Relaxed point defects in BaIrSi3 (I4mm)

Each is one defect in a periodic cell, named by the atoms that it adds and removes. Nearby atoms may have rearranged, and its site needn't be the most stable one. Unless it was free, the lattice is the bulk crystal's, which may come from another functional.

One Ba vacancy (Ba9Ir10Si30), relaxed in r2SCAN:
49
Lattice="-8.7768 4.3884 0 -4.3884 -8.7768 0 -8.7768 -4.3884 10.0686" pbc="T T T"
Ba -8.756 -4.41 0.045
Ba -4.377 -4.379 0.043
Ba -8.796 -0.018 0.045
Ba -4.401 0.004 0.048
Ir -10.971 -6.584 1.537
Ir -6.571 -6.576 1.538
Ir -10.961 -2.205 1.536
Ir -2.196 -2.189 1.528
Ir -6.59 -2.197 1.58
Si -6.302 -8.766 2.387
Si -13.16 -6.298 2.385
Si -11.178 -4.386 2.447
Si -13.153 -2.392 2.449
Si -8.777 -6.589 2.623
Si -6.562 -4.379 2.639
Si -8.771 -2.223 2.643
Si -4.404 -2.176 2.627
Si -10.965 -0.004 2.619
Si -6.618 -0.006 2.633
Si -8.891 -8.756 4.145
Si -13.157 -4.363 4.058
Si -8.718 -4.411 4.147
Si -8.787 -0.095 4.149
Si -13.148 0.047 4.139
Ba -15.328 -6.54 4.982
Ba -11.018 -6.546 5.055
Ba -15.348 -2.23 5.056
Ba -10.99 -2.216 5.079
Ba -6.575 -2.214 5.136
Ir -13.163 -8.783 6.596
Ir -8.793 -8.768 6.593
Ir -13.163 -4.375 6.6
Ir -8.775 -4.396 6.597
Ir -13.164 -0.005 6.595
Si -10.975 -8.717 7.622
Si -15.358 -8.644 7.59
Si -17.429 -6.58 7.605
Si -13.244 -6.567 7.616
Si -15.36 -4.439 7.627
Si -13.185 -2.198 7.64
Si -13.181 -11.003 7.703
Si -8.779 -6.551 7.691
Si -10.953 -4.404 7.703
Si -15.394 -0.031 7.703
Si -15.359 -6.579 9.131
Si -15.218 -11.158 9.226
Si -19.928 -6.761 9.224
Si -10.831 -6.474 9.199
Si -15.469 -2.084 9.206
